Relaxed structures: amorphous Si58Al37Y5 oxide

A learned potential made each cell by melting and quenching, and DFT then relaxed it at 0 K.

A cell of the glass, with its volume free (Al14O66Si21Y2), relaxed in r2SCAN+rVV10:
103
Lattice="11.1702 0 0 0 11.1702 0 0 0 11.1702" pbc="T T T"
O 7.165 10.911 0.046
O 5.174 1.379 0.384
O 9.03 1.44 0.363
Si 8.757 5 0.417
Al 1.674 0.307 0.5
Si 3.321 5.036 0.498
Si 3.725 1.971 0.623
O 7.333 7.899 0.574
O 0.56 1.866 0.68
O 3.787 3.545 0.896
Si 10.355 9.486 1.025
O 3.143 9.923 1.145
O 0.499 10.351 1.138
Si 8.239 0.382 1.193
O 3.262 6.145 1.65
O 2.705 1.315 1.765
O 5.772 9.226 1.791
O 9.151 10.339 1.847
O 8.806 5.451 1.952
O 10.378 8.172 2.026
Si 6.668 7.862 2.098
Al 1.252 2.338 2.322
O 7.546 0.974 2.543
O 5.681 6.671 2.552
Al 4.198 9.696 2.571
Al 9.298 6.887 2.669
O 1.849 3.85 2.914
Si 4.066 6.678 2.957
O 7.923 7.99 3.104
O 3.72 8.205 3.318
O 0.338 1.591 3.607
O 4.566 11.064 3.568
Y 9.739 9.265 3.998
Si 7.932 1.215 4.097
O 3.643 5.585 4.074
Si 2.217 4.761 4.207
O 8.707 2.623 4.322
O 9.905 6.967 4.302
O 1.052 5.902 4.367
O 8.729 11.113 4.743
Si 4.963 0.833 4.771
O 6.566 1.23 4.97
O 4.412 2.33 5.017
Si 0.589 0.945 5.051
O 0.04 10.566 5.064
Si 10.881 6.045 5.222
Si 8.812 3.703 5.542
O 10.177 4.594 5.506
O 2.066 1.094 5.583
O 2.203 3.961 5.593
O 7.535 4.664 5.632
Al 2.971 2.503 6.002
O 4.732 0.142 6.232
O 10.696 1.424 6.314
Al 9.746 10.879 6.25
O 9.65 9.105 6.384
O 11.109 6.933 6.563
O 8.685 2.811 6.938
Al 7.183 5.37 7.173
O 7.146 7.081 7.196
Y 5.825 2.242 7.292
O 5.777 9.298 7.315
Si 10.567 8.215 7.397
O 3.648 2.268 7.634
Si 4.726 10.467 7.602
O 8.993 0.314 7.699
Si 9.713 1.764 7.696
O 3.24 9.878 7.889
O 6.033 4.322 8.014
O 0.624 9.143 7.986
Si 6.319 8.044 8.144
O 1.371 0.56 8.332
O 8.381 4.96 8.489
Si 1.754 10.198 8.491
O 2.772 5.83 8.586
O 9.63 7.596 8.594
O 5.379 0.358 8.67
O 5.045 7.231 8.694
Al 2.39 1.904 8.823
O 1.591 3.385 8.873
O 0.212 5.545 8.901
O 10.256 2.225 9.1
Al 9.765 5.835 9.071
O 6.877 2.263 9.339
Si 1.597 4.908 9.288
Al 7.112 3.996 9.43
O 7.172 8.626 9.448
Si 3.842 6.6 9.509
O 2.044 10.097 10.146
Al 6.152 0.927 10.196
Al 8.689 8.004 10.189
O 3.056 7.746 10.395
O 4.826 9.61 10.375
O 2.828 1.415 10.498
O 4.446 5.545 10.587
O 9.159 6.358 10.668
O 9.782 9.202 10.746
Si 3.321 9.271 10.834
Al 10.325 2.374 10.858
O 1.893 4.994 10.909
O 7.322 4.511 11.059
Al 6.366 9.289 11.095
O 9.954 4.033 11.16

A cell of the glass, with its volume free (Al13O63Si21Y), relaxed in r2SCAN+rVV10:
98
Lattice="11.2332 0 0 0 11.2332 0 0 0 11.2332" pbc="T T T"
O 4.505 8.755 0.039
O 0.785 1.853 0.143
O 3.351 2.286 0.099
Si 3.096 3.909 0.164
Si 2.212 1.166 0.507
Si 0.339 3.326 0.693
Si 6.74 1.916 0.818
O 8.642 5.034 0.91
O 8.319 2.077 1.039
O 1.71 4.152 0.97
O 4.307 4.596 0.997
O 6.355 0.37 1.075
O 0.239 8.572 1.243
Si 4.308 8.497 1.619
O 5.932 2.82 1.936
O 5.285 7.224 1.922
O 2.347 0.814 2.077
O 10.776 3.129 2.058
O 2.846 8.101 2.065
Al 9.191 2.628 2.354
Si 4.911 3.988 2.384
Al 8.92 5.523 2.508
Al 1.33 8.722 2.515
O 4.892 9.698 2.496
Al 6.203 10.756 2.561
O 7.748 6.865 2.835
O 10.423 6.133 2.982
Si 6.129 6.639 3.106
O 5.807 5.088 3.249
O 3.671 3.595 3.344
O 8.646 4.031 3.446
O 7.748 9.978 3.45
Si 2.097 0.511 3.639
O 1.731 10.114 3.713
O 8.788 1.661 3.849
O 6.169 0.567 4.005
O 0.58 8.06 3.992
Al 8.004 8.305 3.966
O 0.785 1.329 4.163
Si 10.684 6.908 4.348
O 6.241 7.706 4.44
Al 7.86 0.273 4.478
O 3.346 0.764 4.591
Si 8.813 3.086 4.811
O 9.391 7.813 4.792
Si 3.262 4.084 4.875
O 3.03 5.681 4.969
Al 4.88 0.322 5.234
Al 1.186 9.209 5.212
O 10.341 3.123 5.328
O 1.844 3.399 5.333
Si 0.591 2.391 5.395
O 4.895 9.828 5.543
O 0.001 6.02 5.551
O 7.551 3.242 5.739
O 4.529 3.721 5.777
Si 5.557 8.426 5.855
O 8.33 0.237 6.101
O 0.277 10.287 6.136
Al 3.071 6.708 6.337
O 1.786 7.962 6.31
Al 5.932 3.02 6.449
O 5.552 1.267 6.54
O 4.626 7.362 6.55
O 6.953 8.626 6.685
O 0.552 1.583 6.798
Al 0.581 6.732 7.008
Si 0.225 0.09 7.358
Si 8.518 0.428 7.684
O 2.102 6.013 7.796
O 10.394 7.016 7.88
O 10.006 0.022 8.07
O 6.01 3.323 8.163
Si 7.081 9.015 8.263
O 8.082 1.8 8.375
O 7.391 10.625 8.389
O 1.243 10.96 8.523
Y 5.656 1.104 8.741
O 3.755 0.42 8.802
O 8.222 8.141 8.955
O 5.656 8.858 8.976
Al 7.413 3.237 9.189
Si 9.768 7.718 9.154
O 3.011 9.167 9.166
Si 2.586 10.73 9.332
Si 2.582 6.041 9.413
O 4.017 6.818 9.447
O 8.421 4.561 9.553
Si 4.302 8.38 9.727
O 10.732 8.828 9.768
O 2.927 4.535 9.911
O 1.491 6.776 10.312
O 6.485 2.363 10.505
O 9.899 6.622 10.454
Si 9.389 5.047 10.723
O 10.719 4.118 10.798
O 2.363 11.022 10.926
Al 0.272 7.823 10.968

A cell of the glass, with its volume free (Al14O66Si21Y2), relaxed in r2SCAN+rVV10:
103
Lattice="11.403 0 0 0 11.403 0 0 0 11.403" pbc="T T T"
O 2.142 3.624 0.02
O 9.009 8.32 0.089
O 4.348 10.873 0.134
Si 5.628 6.499 0.159
O 10.877 6.098 0.397
Si 10.065 4.705 0.488
Si 0.708 7.191 0.568
O 4.421 5.64 0.701
Si 10.085 9.359 0.754
Si 2.961 10.941 0.912
Al 2.847 5.017 0.999
Al 8.636 6.921 0.95
O 0.021 8.474 1.243
O 2.534 1.01 1.297
O 1.842 6.373 1.318
O 6.848 6.646 1.411
Al 1.87 2.553 1.49
O 9.639 4.079 1.921
O 0.267 2.478 2.057
O 9.454 10.034 2.052
O 2.907 9.934 2.178
O 2.715 3.88 2.4
O 9.401 6.897 2.53
Si 10.363 2.921 2.838
O 5.058 7.42 2.973
Si 6.485 6.715 3.077
O 9.494 1.737 3.456
Y 8.868 11.078 3.691
O 6.643 5.289 3.831
Si 2.946 9.653 3.768
O 7.449 7.743 3.878
O 6.808 10.78 3.944
Si 3.237 4.06 3.985
Si 9.061 7.496 3.965
O 10.924 3.842 4.148
O 3.845 5.541 4.058
O 2.834 8.067 4.082
O 4.191 2.792 4.173
Si 4.111 7.1 4.281
O 4.267 10.295 4.449
O 1.691 10.303 4.537
O 1.37 1.474 4.609
O 9.553 8.917 4.639
O 2.031 4.164 5.033
Al 0.823 3.004 5.102
O 9.503 6.439 5.141
Si 5.7 10.7 5.059
O 8.4 3.931 5.323
Al 9.906 4.733 5.264
Si 6.962 4.698 5.368
Si 1.39 0.155 5.49
O 4.962 7.421 5.58
Al 4.88 2.383 5.706
O 5.609 0.721 5.943
O 5.944 3.679 5.988
O 11.322 11.263 6.132
O 8.705 10.742 6.179
Si 9.217 9.208 6.26
O 7.12 5.991 6.385
O 11.21 2.809 6.517
O 6.044 9.8 6.45
Al 6.248 7.819 6.673
O 2.326 0.178 6.848
O 8.133 8.112 6.826
O 3.66 2.42 6.921
O 10.271 5.098 7.024
Y 9.516 1.169 7.095
Al 8.726 6.358 7.122
O 10.508 8.89 7.158
Al 0.008 10.271 7.628
Al 6.069 11.231 7.631
Si 3.2 1.207 7.818
Si 10.967 3.805 7.819
O 7.35 1.051 8.197
O 5.688 7.729 8.315
O 4.489 0.339 8.399
O 10.648 0.121 8.609
O 9.866 2.843 8.552
O 0.849 3.972 8.734
O 8.503 5.917 8.789
O 1.13 9.895 8.93
O 2.479 1.651 9.167
O 5.963 10.126 9.341
O 7.46 3.531 9.517
Si 5.197 8.651 9.5
O 3.559 8.928 9.458
Si 7.332 1.893 9.682
Al 1.491 2.853 9.947
Si 7.721 5.074 9.877
Si 2.071 9.102 10.02
Al 5.071 0.098 10.141
Al 0.305 11.194 10.12
Al 10.134 2.152 10.196
O 5.966 1.523 10.408
O 6.336 5.697 10.372
O 8.627 1.439 10.526
O 0.357 1.521 10.494
O 1.377 7.745 10.547
O 10.605 3.656 10.889
O 5.401 7.993 10.992
O 1.895 10.356 11.129
O 10.563 10.417 11.081
O 8.601 5.334 11.35

A cell of the glass, with its volume free (Al12O63Si21Y2), relaxed in r2SCAN+rVV10:
98
Lattice="11.0046 0 0 0 11.0046 0 0 0 11.0046" pbc="T T T"
O 6.655 0.42 0.219
Si 6.617 2.152 0.161
O 2.14 2.275 0.231
Al 3.782 1.706 0.3
O 1.956 9.713 0.335
O 9.259 4.438 0.523
Al 5.128 10.421 0.487
O 0.097 8.018 0.625
Al 9.312 8.277 1.123
Si 4.354 7.507 1.235
O 2.715 7.484 1.377
Si 1.554 8.601 1.402
O 4.905 8.997 1.445
Si 9.626 0.201 1.502
O 6.912 2.927 1.51
O 0.21 0.609 1.652
O 4.448 0.712 1.749
Si 9.523 5.302 1.86
O 8.92 6.781 1.898
O 0.127 5.39 2.022
O 9.421 9.695 2.197
O 8.868 1.308 2.346
O 4.785 6.383 2.322
O 0.854 2.989 2.775
Si 0.925 1.398 2.877
Al 7.896 2.644 2.861
O 1.058 8.98 2.861
O 2.507 5.098 3.031
O 8.947 4.324 3.128
Si 1.026 4.57 3.092
O 2.396 0.903 3.2
Si 3.95 0.46 3.314
Si 3.791 5.963 3.542
O 4.056 9.913 3.739
O 0.066 0.885 4.221
O 3.251 7.353 4.201
O 7.043 2.407 4.288
O 4.687 1.352 4.414
Y 10.785 9.606 4.379
O 0.22 4.801 4.501
O 4.568 4.957 4.504
Si 9.672 4.405 4.689
Si 3.656 8.79 4.843
O 9.462 2.874 5.09
Si 5.934 1.925 5.323
O 2.27 9.455 5.505
Si 10.282 1.557 5.55
O 8.957 5.477 5.616
O 9.845 8.014 5.557
O 9.28 0.294 5.849
O 7.115 7.304 5.929
Si 4.39 4.396 6.045
O 4.74 8.547 5.967
Si 8.639 6.995 6.11
O 5.458 3.181 6.221
O 2.93 3.717 6.248
O 6.5 0.809 6.354
O 0.357 2.051 6.587
Al 5.565 7.262 6.847
O 2.548 0.757 6.876
O 4.802 5.683 6.922
O 0.31 9.956 6.906
Si 1.969 10.289 6.883
Al 2.02 2.467 7.036
Al 7.974 0.436 7.095
O 1.274 7.273 7.123
Al 10.801 8.126 7.24
O 9.169 7.252 7.686
O 9.022 1.591 8.011
Al 2.516 7.645 8.236
O 2.463 9.524 8.283
O 4.233 7.749 8.384
O 6.556 7.604 8.458
O 8.112 10.277 8.472
O 1.804 2.991 8.697
O 9.363 4.129 8.84
Y 10.314 10.861 8.906
Al 8.156 7.496 9.148
O 10.765 8.624 9.075
Si 9.153 2.601 9.252
O 1.289 0.543 9.46
Si 5.354 7.951 9.518
O 1.922 7.242 9.817
Si 1.232 2.145 9.901
Al 2.506 10.378 9.864
O 10.562 2.167 10.016
O 7.902 6.005 9.952
O 10.509 6.141 9.974
O 7.807 2.428 10.097
Si 9.221 5.165 10.069
Si 0.383 7.464 10.065
O 5.873 9.417 10.066
Al 7.6 10.2 10.2
O 3.937 0.177 10.369
O 8.374 8.56 10.613
O 5.141 2.556 10.697
O 4.924 7.042 10.776
O 9.24 10.942 10.926

A cell of the glass, with its volume free (Al14O66Si21Y2), relaxed in r2SCAN+rVV10:
103
Lattice="10.8857 0 0 0 10.8857 0 0 0 10.8857" pbc="T T T"
Si 0.793 0.028 0.074
O 2.412 0.085 0.055
Al 6.731 1.522 0.278
O 8.476 1.753 0.53
O 1.523 4.549 0.625
O 0.05 7.01 0.656
O 8.35 8.44 0.684
Si 3.61 0.763 0.841
O 0.159 1.302 0.836
O 0.367 9.558 0.823
Si 9.869 2.43 0.879
Si 1.226 8.153 0.861
O 2.924 2.29 1.237
O 6.87 10.725 1.314
O 4.586 8.204 1.53
Si 7.713 9.366 1.77
O 6.405 2.168 2.036
O 4.131 0.056 2.131
O 9.921 3.194 2.308
O 1.802 7.998 2.372
Al 5.081 9.592 2.664
O 8.756 10.316 2.748
Al 7.424 0.872 2.839
O 6.683 8.645 2.789
Si 2.708 2.549 2.941
O 1.769 3.824 3.049
O 6.445 4.924 3.002
Y 5.168 6.848 3.124
Al 5.757 3.276 3.203
O 10.27 8.315 3.266
O 2.042 1.239 3.481
O 4.147 2.898 3.497
Si 0.812 7.636 3.595
O 3.461 5.824 3.661
O 0.773 6.049 3.821
O 6.21 0.08 3.944
O 8.336 1.893 3.921
Si 9.464 3.043 3.887
Si 2.092 5.094 4.017
Si 9.76 9.7 3.966
O 4.245 8.742 4.088
O 8.751 4.477 4.326
Si 7.235 4.937 4.476
O 0.008 10.704 4.47
Al 1.522 0.504 4.936
O 10.648 2.798 4.938
O 1.315 8.353 4.957
O 6.252 3.713 5.07
O 6.9 6.419 5.058
O 8.813 9.24 5.141
Si 6.021 0.139 5.542
O 2.114 4.474 5.504
Si 3.878 9.211 5.598
O 2.989 10.595 5.647
O 5.058 1.43 5.894
Al 1.04 3.233 5.999
O 5.337 9.686 6.136
O 1.897 1.711 6.327
O 7.346 0.242 6.481
Si 1.495 8.096 6.543
Al 5.816 2.897 6.605
Si 6.945 6.714 6.745
O 3.127 8.228 6.657
Al 8.213 9.55 6.675
Al 3.53 1.15 6.921
O 0.997 6.624 6.926
O 5.333 6.673 7.063
O 7.49 8.126 7.226
O 7.818 5.493 7.287
O 0.694 9.267 7.335
O 7.223 2.662 7.523
O 0.703 3.934 7.603
O 9.214 10.454 7.834
O 4.485 2.772 7.872
Si 1.473 5.439 7.931
Al 8.082 1.164 8.005
O 3.104 5.432 7.971
O 4.155 0.212 8.228
Si 4.559 6.071 8.359
O 9.466 2.234 8.475
Si 10.519 9.698 8.509
O 5.621 4.819 8.682
Al 0.114 2.847 8.997
Y 8.06 4.252 8.991
O 6.805 0.527 9.277
Si 5.034 3.437 9.313
O 0.792 5.681 9.317
O 10.012 8.424 9.283
O 0.313 10.87 9.411
Si 5.237 10.857 9.375
O 1.681 2.523 9.7
O 4.557 6.86 9.712
O 5.075 9.453 10.046
O 6.383 3.007 10.138
O 3.86 3.804 10.342
O 9.121 5.793 10.322
O 10.218 3.537 10.553
Al 9.419 7.498 10.607
O 4.842 1.071 10.677
O 2.371 8.164 10.66
Al 4.118 8.176 10.723
Si 2.381 3.412 10.847
Al 0.028 5.31 10.813

A cell of the glass, with its volume free (Al14O66Si21Y2), relaxed in r2SCAN+rVV10:
103
Lattice="11.1667 0 0 0 11.1667 0 0 0 11.1667" pbc="T T T"
O 9.799 5.609 0.129
O 2.637 4.37 0.285
O 6.297 10.292 0.359
O 5.404 4.225 0.545
O 8.963 3.107 0.592
O 10.429 8.148 0.62
Al 1.681 2.802 0.917
Si 10.005 4.318 1.061
O 4.102 6.654 1.052
O 0.296 3.803 1.238
Al 4.053 4.901 1.398
Si 5.475 10.503 1.726
O 4.606 0.644 1.942
O 4.526 9.221 2.005
Si 10.434 8.461 2.193
O 2.425 2.193 2.333
Al 8.4 2.775 2.268
Si 4.399 7.62 2.276
O 9.252 9.542 2.258
O 0.717 9.042 2.54
O 9.243 4.424 2.564
O 9.326 1.404 2.777
O 6.806 2.645 2.766
O 6.638 10.796 2.921
O 10.061 7.115 3.036
O 5.812 7.244 2.996
O 3.769 4.966 3.112
Al 3.373 1.059 3.157
O 3.113 7.598 3.352
Al 8.101 9.907 3.393
Al 6.208 1.322 3.609
Al 9.296 5.765 3.741
Al 1.974 9.007 3.658
O 2.51 10.743 4.038
Al 2.793 5.893 4.15
Si 9.816 0.903 4.202
O 0.159 0.424 4.271
Si 6.689 7.257 4.341
O 4.647 1.159 4.437
O 7.686 5.99 4.443
O 7.591 8.61 4.449
O 1.284 5.149 4.59
O 8.923 10.766 4.694
O 1.38 8.39 5.146
Si 1.485 0.344 5.158
O 6.967 1.335 5.324
O 9.52 2.08 5.286
O 9.912 5.258 5.307
O 2.096 1.787 5.447
O 5.813 7.281 5.672
Si 0.267 5.191 5.829
O 3.141 6.625 5.894
Al 5.313 0.807 6.055
Si 8.213 1.947 6.245
O 5.914 10.285 6.271
Si 1.788 7.532 6.411
Y 7.978 9.717 6.474
O 1.204 10.712 6.54
Al 4.724 6.428 6.676
O 0.664 6.45 6.78
Al 1.942 2.806 6.858
O 0.418 3.86 6.865
Y 8.043 5.409 6.872
O 7.892 3.299 6.954
O 3.232 3.933 6.993
O 5.557 4.927 7.029
O 5.112 2.094 7.154
O 8.607 0.676 7.272
O 3.673 10.453 7.316
Si 4.697 3.584 7.582
O 8.118 7.72 7.599
Al 5.06 9.474 7.61
O 2.03 8.476 7.699
Si 2.151 10.115 7.735
O 9.791 5.293 8.034
O 4.728 7.667 8
O 1.639 1.906 8.257
Si 10.872 4.212 8.446
O 9.043 9.832 8.577
Si 9.206 0.3 8.808
O 6.212 9.955 8.815
Si 8.734 8.258 9.015
O 10.748 0.497 9.073
O 10.122 3.05 9.232
O 4.742 3.666 9.203
O 1.081 4.612 9.241
O 1.85 10.664 9.212
Si 1.106 0.967 9.433
O 10.08 7.493 9.421
O 3.222 6.238 9.573
Si 4.63 7.027 9.59
O 5.835 5.983 9.747
O 8.28 1.066 9.845
O 7.306 3.876 9.769
Al 8.59 2.775 10.032
Si 5.846 4.374 10.181
O 7.664 8.357 10.245
Si 2.019 5.399 10.296
Si 6.311 9.273 10.27
O 4.949 8.375 10.422
Si 10.656 6.928 10.827
O 1.345 1.612 10.866
O 1.053 6.545 10.899
